Relaxed structures: NbVMo2B4

Superlattices of NbVMo2B4 and NbVRe2B4 were built with (100) interfaces. Each has n planes of Mo and then n of Re, and n was varied. Indices refer to the conventional cell of the ordered crystal (Amm2). Each stands free: its atoms and lattice relaxed, so the two kinds of layer share one in-plane lattice. The two pure crystals are given unstrained, in the same structure.

NbVMo2B4 (Amm2), relaxed in PBEsol (VASP):
{"group": "Amm2", "cell": {"a": 6.12, "b": 3.152, "c": 8.396}, "sites": [["B", "2a", 0, 0, 0.7074], ["B", "2b", 0.5, 0, 0.7042], ["B", "4c", 0.2577, 0, 0.5844], ["Mo", "4c", 0.2558, 0, 0.2924], ["Nb", "2a", 0, 0, 0.0003], ["V", "2b", 0.5, 0, 0.0023]]}

NbVReMoB4 (Cm), 1 + 1 superlattice, relaxed in PBEsol (VASP):
{"group": "Cm", "cell": {"a": 8.371, "b": 3.136, "c": 6.101, "beta": 90.04}, "sites": [["B", "2a", 0.292, 0, 0.0007], ["B", "2a", 0.2969, 0, 0.4994], ["B", "2a", 0.4148, 0, 0.7425], ["B", "2a", 0.4181, 0, 0.2578], ["Mo", "2a", 0.207, 0.5, 0.7415], ["Nb", "2a", 0.499, 0.5, 0.0007], ["Re", "2a", 0.2072, 0.5, 0.2589], ["V", "2a", 0.497, 0.5, 0.4985]]}

NbVReMoB4 (Amm2), 2 + 2 superlattice, relaxed in PBEsol (VASP):
{"group": "Amm2", "cell": {"a": 12.212, "b": 3.137, "c": 8.364}, "sites": [["B", "2a", 0, 0, 0.2976], ["B", "2b", 0.5, 0, 0.296], ["B", "4c", 0.1212, 0, 0.4179], ["B", "4c", 0.2484, 0, 0.2919], ["B", "4c", 0.3789, 0, 0.4155], ["Mo", "4c", 0.3773, 0, 0.7077], ["Nb", "4c", 0.2492, 0, 0.999], ["Re", "4c", 0.1184, 0, 0.7067], ["V", "2a", 0, 0, 0.9955], ["V", "2b", 0.5, 0, 0.9979]]}

NbVRe2B4 (Amm2), relaxed in PBEsol (VASP):
{"group": "Amm2", "cell": {"a": 6.13, "b": 3.113, "c": 8.321}, "sites": [["B", "2a", 0, 0, 0.7108], ["B", "2b", 0.5, 0, 0.7004], ["B", "4c", 0.2569, 0, 0.5823], ["Nb", "2a", 0, 0, 0.0018], ["Re", "4c", 0.2668, 0, 0.2933], ["V", "2b", 0.5, 0, 0.0038]]}
